Relaxed surfaces of AlSiNb2As2 (P-4m2)

Miller indices refer to the conventional cell with roughly a = 3.5 Å, c = 7.9 Å. A slab's termination, or an adsorbate's site, needn't be the most stable one. Unless it was free, the lattice is the bulk crystal's, which may come from another functional.

A (001) slab (2 Al, 4 As, 4 Nb and 2 Si atoms), relaxed in RPBE:
12
Lattice="3.5722 0 0 0 3.5722 0 0 0 29.0945" pbc="T T F"
As 0 1.786 7.464
Nb 1.786 0 8.411
Al 0 0 10.515
Si 1.786 1.786 10.521
Nb 0 1.786 12.619
As 1.786 0 13.624
As 0 1.786 15.471
Nb 1.786 0 16.476
Al 0 0 18.58
Si 1.786 1.786 18.574
Nb 0 1.786 20.684
As 1.786 0 21.631

A (001) slab with CO2H added as an adsorbate (8 Al, 16 As, 1 C, 1 H, 16 Nb, 2 O and 8 Si atoms), relaxed in RPBE with the first 24 atoms held:
52
Lattice="7.1445 0 0 0 7.1445 0 0 0 29.0945" pbc="T T F"
As 0 1.786 6.214
As 3.572 1.786 6.214
As 0 5.358 6.214
As 3.572 5.358 6.214
Nb 1.786 0 7.161
Nb 5.358 0 7.161
Nb 1.786 3.572 7.161
Nb 5.358 3.572 7.161
Al 0 0 9.265
Al 3.572 0 9.265
Si 1.786 1.786 9.271
Si 5.358 1.786 9.271
Al 0 3.572 9.265
Al 3.572 3.572 9.265
Si 1.786 5.358 9.271
Si 5.358 5.358 9.271
Nb 0 1.786 11.369
Nb 3.572 1.786 11.369
Nb 0 5.358 11.369
Nb 3.572 5.358 11.369
As 1.786 0 12.374
As 5.358 0 12.374
As 1.786 3.572 12.374
As 5.358 3.572 12.374
As 3.571 1.787 14.227
As 7.143 1.786 14.225
As 3.571 5.358 14.227
As 7.143 5.358 14.226
Nb 1.784 0 15.223
Nb 5.357 0 15.227
Nb 1.783 3.572 15.229
Nb 5.357 3.572 15.227
Al 3.572 0 17.328
Al 7.141 0 17.329
Si 1.784 1.78 17.324
Si 5.357 1.787 17.324
Al 0.002 3.572 17.331
Al 3.566 3.572 17.328
Si 1.784 5.364 17.324
Si 5.357 5.357 17.324
Nb 3.59 1.801 19.429
Nb 7.123 1.798 19.434
Nb 3.59 5.343 19.428
Nb 7.124 5.347 19.434
As 1.779 3.571 20.343
As 1.789 0 20.417
As 5.353 3.572 20.439
As 5.351 7.143 20.371
C 1.699 0.011 22.51
H 3.621 7.1 22.509
O 0.639 0.05 23.079
O 2.882 7.118 23.157

A (001) slab with CO2H added as an adsorbate (8 Al, 16 As, 1 C, 1 H, 16 Nb, 2 O and 8 Si atoms), relaxed in RPBE with the first 24 atoms held:
52
Lattice="7.1445 0 0 0 7.1445 0 0 0 29.0945" pbc="T T F"
As 0 1.786 6.214
As 3.572 1.786 6.214
As 0 5.358 6.214
As 3.572 5.358 6.214
Nb 1.786 0 7.161
Nb 5.358 0 7.161
Nb 1.786 3.572 7.161
Nb 5.358 3.572 7.161
Al 0 0 9.265
Al 3.572 0 9.265
Si 1.786 1.786 9.271
Si 5.358 1.786 9.271
Al 0 3.572 9.265
Al 3.572 3.572 9.265
Si 1.786 5.358 9.271
Si 5.358 5.358 9.271
Nb 0 1.786 11.369
Nb 3.572 1.786 11.369
Nb 0 5.358 11.369
Nb 3.572 5.358 11.369
As 1.786 0 12.374
As 5.358 0 12.374
As 1.786 3.572 12.374
As 5.358 3.572 12.374
As 3.571 1.783 14.225
As 7.142 1.783 14.226
As 3.569 5.356 14.225
As 7.141 5.358 14.223
Nb 1.781 0 15.227
Nb 1.782 3.57 15.225
Nb 5.361 3.569 15.223
Nb 5.357 7.142 15.224
Al 7.142 0.007 17.334
Si 1.783 1.784 17.323
Si 5.357 1.781 17.318
Al 3.573 3.565 17.316
Al 7.141 3.561 17.336
Si 1.778 5.357 17.316
Si 5.359 5.354 17.312
Al 3.568 7.142 17.321
Nb 3.538 1.805 19.432
Nb 0.018 5.328 19.435
Nb 3.536 5.323 19.411
Nb 0 1.793 19.514
As 5.338 7.13 20.155
As 5.313 3.588 20.373
As 1.804 7.102 20.38
As 1.794 3.582 20.485
C 6.75 1.403 21.821
O 5.872 0.524 22.136
H 0.828 2.63 22.555
O 0.175 1.968 22.891

A (001) slab with CO2H added as an adsorbate (8 Al, 16 As, 1 C, 1 H, 16 Nb, 2 O and 8 Si atoms), relaxed in RPBE with the first 24 atoms held:
52
Lattice="7.1445 0 0 0 7.1445 0 0 0 29.0945" pbc="T T F"
As 0 1.786 6.214
As 3.572 1.786 6.214
As 0 5.358 6.214
As 3.572 5.358 6.214
Nb 1.786 0 7.161
Nb 5.358 0 7.161
Nb 1.786 3.572 7.161
Nb 5.358 3.572 7.161
Al 0 0 9.265
Al 3.572 0 9.265
Si 1.786 1.786 9.271
Si 5.358 1.786 9.271
Al 0 3.572 9.265
Al 3.572 3.572 9.265
Si 1.786 5.358 9.271
Si 5.358 5.358 9.271
Nb 0 1.786 11.369
Nb 3.572 1.786 11.369
Nb 0 5.358 11.369
Nb 3.572 5.358 11.369
As 1.786 0 12.374
As 5.358 0 12.374
As 1.786 3.572 12.374
As 5.358 3.572 12.374
As 3.572 1.785 14.223
As 7.144 1.784 14.229
As 3.571 5.357 14.223
As 7.143 5.356 14.231
Nb 1.791 0.001 15.224
Nb 5.352 0.001 15.227
Nb 1.791 3.567 15.225
Nb 5.353 3.569 15.229
Al 3.571 0.005 17.339
Al 7.142 0.003 17.312
Si 1.789 1.783 17.328
Si 5.348 1.781 17.339
Al 0 3.563 17.314
Al 3.569 3.557 17.345
Si 1.789 5.356 17.304
Si 5.351 5.357 17.311
Nb 7.111 1.808 19.431
Nb 3.602 5.326 19.435
Nb 7.124 5.336 19.388
Nb 3.569 1.78 19.511
As 1.766 7.125 20.176
As 1.743 3.614 20.368
As 5.386 3.594 20.432
As 5.405 7.102 20.377
O 3.46 1.701 21.924
O 1.853 0.113 22.243
C 2.723 0.979 22.64
H 2.798 1.07 23.74

A (001) slab with CO2H added as an adsorbate (8 Al, 16 As, 1 C, 1 H, 16 Nb, 2 O and 8 Si atoms), relaxed in RPBE with the first 24 atoms held:
52
Lattice="7.1445 0 0 0 7.1445 0 0 0 29.0945" pbc="T T F"
As 0 1.786 6.214
As 3.572 1.786 6.214
As 0 5.358 6.214
As 3.572 5.358 6.214
Nb 1.786 0 7.161
Nb 5.358 0 7.161
Nb 1.786 3.572 7.161
Nb 5.358 3.572 7.161
Al 0 0 9.265
Al 3.572 0 9.265
Si 1.786 1.786 9.271
Si 5.358 1.786 9.271
Al 0 3.572 9.265
Al 3.572 3.572 9.265
Si 1.786 5.358 9.271
Si 5.358 5.358 9.271
Nb 0 1.786 11.369
Nb 3.572 1.786 11.369
Nb 0 5.358 11.369
Nb 3.572 5.358 11.369
As 1.786 0 12.374
As 5.358 0 12.374
As 1.786 3.572 12.374
As 5.358 3.572 12.374
As 0 1.794 14.223
As 3.572 1.789 14.233
As 0 5.35 14.223
As 3.572 5.356 14.233
Nb 1.771 0 15.22
Nb 5.373 0 15.22
Nb 1.777 3.572 15.24
Nb 5.367 3.572 15.24
Al 3.572 0.001 17.273
Si 1.772 1.772 17.313
Si 5.372 1.772 17.313
Al 0 3.573 17.348
Al 3.572 3.572 17.312
Si 1.773 5.372 17.313
Si 5.371 5.372 17.313
Al 0 0 17.384
Nb 3.572 1.675 19.395
Nb 3.572 5.47 19.396
Nb 0 1.802 19.533
Nb 0 5.344 19.533
As 1.894 3.573 19.945
As 5.251 3.573 19.945
As 1.813 0 20.539
As 5.331 0 20.539
O 0 2.414 21.885
O 0 4.724 21.889
C 0 3.568 22.431
H 0 3.565 23.542
